Relaxed structures: HfSe2 on PdSe2

In the stack, the two sheets are strained by up to about 3% to share a cell.

The stack (Hf22Pd16Se76), relaxed in r2SCAN+rVV10:
114
Lattice="12.9932 0 0 -3.2094 20.4893 0 0 0 21.9243" pbc="T T F"
Se 6.133 0.864 7.007
Se 9.457 1.026 7.003
Se 0.863 3.419 7.014
Se 4.184 3.586 7.011
Se 8.58 5.989 6.991
Se 11.908 6.149 7.015
Se 3.308 8.541 7.012
Se 6.632 8.709 7.011
Se 11.021 11.11 6.992
Se 1.354 11.271 7.005
Se 5.753 13.665 7.01
Se 9.079 13.835 7.011
Se 0.477 16.229 7.006
Se 3.796 16.392 6.993
Se 8.202 18.787 7.012
Se -1.469 18.956 7.014
Pd 0.001 -0.002 7.778
Pd 3.859 1.28 7.775
Pd 7.719 2.559 7.771
Pd 11.583 3.842 7.772
Pd 2.449 5.119 7.775
Pd 6.312 6.403 7.768
Pd 10.164 7.68 7.77
Pd 1.039 8.965 7.771
Pd 4.894 10.239 7.768
Pd 8.754 11.527 7.769
Pd -0.383 12.801 7.768
Pd 3.48 14.09 7.767
Pd 7.339 15.361 7.769
Pd -1.793 16.65 7.775
Pd 2.068 17.925 7.768
Pd 5.93 19.21 7.77
Se 11.239 1.527 8.512
Se 1.584 1.707 8.526
Se 5.975 4.091 8.51
Se 9.306 4.276 8.491
Se 0.708 6.657 8.512
Se 4.04 6.827 8.514
Se 8.418 9.218 8.512
Se -1.247 9.392 8.488
Se 3.157 11.783 8.484
Se 6.48 11.942 8.504
Se -2.124 14.336 8.511
Se 1.196 14.51 8.507
Se 5.588 16.896 8.482
Se 8.92 17.066 8.516
Se 0.326 19.454 8.51
Se 3.653 19.638 8.508
Se 2.468 0.176 11.805
Se 8.971 0.174 11.789
Se 5.725 2.03 11.791
Se 12.228 2.037 11.806
Se 2.481 3.9 11.786
Se 8.974 3.888 11.824
Se -0.772 5.756 11.8
Se 5.732 5.763 11.801
Se 2.48 7.623 11.799
Se 8.987 7.617 11.797
Se -0.752 9.481 11.827
Se 5.737 9.485 11.784
Se 2.486 11.344 11.824
Se 8.991 11.347 11.787
Se -0.749 13.207 11.796
Se 5.74 13.216 11.805
Se 2.51 15.074 11.804
Se 8.996 15.074 11.793
Se -0.744 16.935 11.784
Se 5.757 16.938 11.829
Se 2.504 18.792 11.804
Se 9.005 18.805 11.798
Hf 0.309 0.171 13.367
Hf 6.808 0.171 13.365
Hf 3.562 2.035 13.361
Hf 10.059 2.028 13.371
Hf 0.32 3.898 13.365
Hf 6.811 3.892 13.368
Hf 3.567 5.757 13.364
Hf 10.069 5.758 13.371
Hf 0.324 7.618 13.373
Hf 6.822 7.622 13.362
Hf 3.575 9.482 13.367
Hf 10.072 9.482 13.367
Hf 0.334 11.346 13.374
Hf 6.825 11.346 13.362
Hf 3.583 13.211 13.371
Hf 10.08 13.208 13.363
Hf 0.339 15.072 13.364
Hf 6.835 15.071 13.369
Hf 3.591 16.933 13.373
Hf 10.085 16.936 13.361
Hf 0.343 18.793 13.366
Hf 6.846 18.802 13.368
Se 4.643 0.168 14.928
Se 11.141 0.17 14.937
Se 1.402 2.034 14.931
Se 7.895 2.028 14.933
Se 4.65 3.893 14.929
Se 11.15 3.892 14.931
Se 1.409 5.756 14.932
Se 7.9 5.758 14.929
Se 4.659 7.62 14.929
Se 11.152 7.618 14.935
Se 1.415 9.478 14.937
Se 7.91 9.483 14.927
Se 4.67 11.343 14.93
Se 11.159 11.347 14.93
Se 1.418 13.211 14.933
Se 7.919 13.206 14.928
Se -1.824 15.071 14.925
Se 4.671 15.07 14.938
Se 1.426 16.931 14.932
Se 7.93 16.933 14.932
Se -1.816 18.795 14.93
Se 4.679 18.8 14.931
